Relaxed point defects in VAl3O6 (R3)

Each is one defect in a periodic cell, named by the atoms that it adds and removes. Nearby atoms may have rearranged, and its site needn't be the most stable one. Unless it was free, the lattice is the bulk crystal's, which may come from another functional.

One interstitial H atom (Al12HO24V4, net moment 1 μB), relaxed in r2SCAN+U with the lattice free:
41
Lattice="-4.8588 -2.7904 4.3939 -4.8423 2.7741 -4.3861 -0.0142 -8.4642 -0.075" pbc="T T T"
V -4.875 -2.866 -4.084
O -3.888 -4.39 -3.321
O -4.036 -1.265 -3.308
O -4.234 1.265 -3.297
Al -4.907 -5.714 -2.506
Al -7.309 -4.267 -2.013
Al -2.478 -4.279 -2.009
Al -4.861 -0.035 -1.988
O -5.667 -7.012 -1.196
O -3.376 -5.699 -1.155
O -5.634 -4.394 -1.173
O -8.061 -2.752 -1.162
O -3.242 -2.792 -1.193
O -8.037 -0.098 -1.155
O -3.192 -0.075 -1.161
O -8.234 -5.678 -1.143
O -5.681 -1.458 -1.027
Al -7.311 -7.092 -0.308
Al -2.453 -7.108 -0.307
Al -4.866 -3.002 -0.348
V -4.901 -5.692 0.229
V -2.407 -1.431 0.234
V -7.313 -1.436 0.275
H -4.831 -1.075 0.37
O -6.509 -8.263 1.088
O -1.673 -8.209 1.067
O -3.917 -7.117 1.096
O -6.649 -5.758 1.063
O -1.801 -5.722 1.109
O -4.087 -3.979 1.067
O -1.415 -2.973 1.14
O -6.297 -2.916 1.091
O -4.278 -1.359 1.147
Al -2.487 -4.213 1.915
Al -4.922 -8.357 2.045
Al -7.284 -4.249 1.962
Al -4.912 -2.82 2.432
O -5.658 -9.761 3.228
O -5.75 -4.267 3.203
O -5.648 -7.106 3.256
Al -4.881 -5.627 4.133
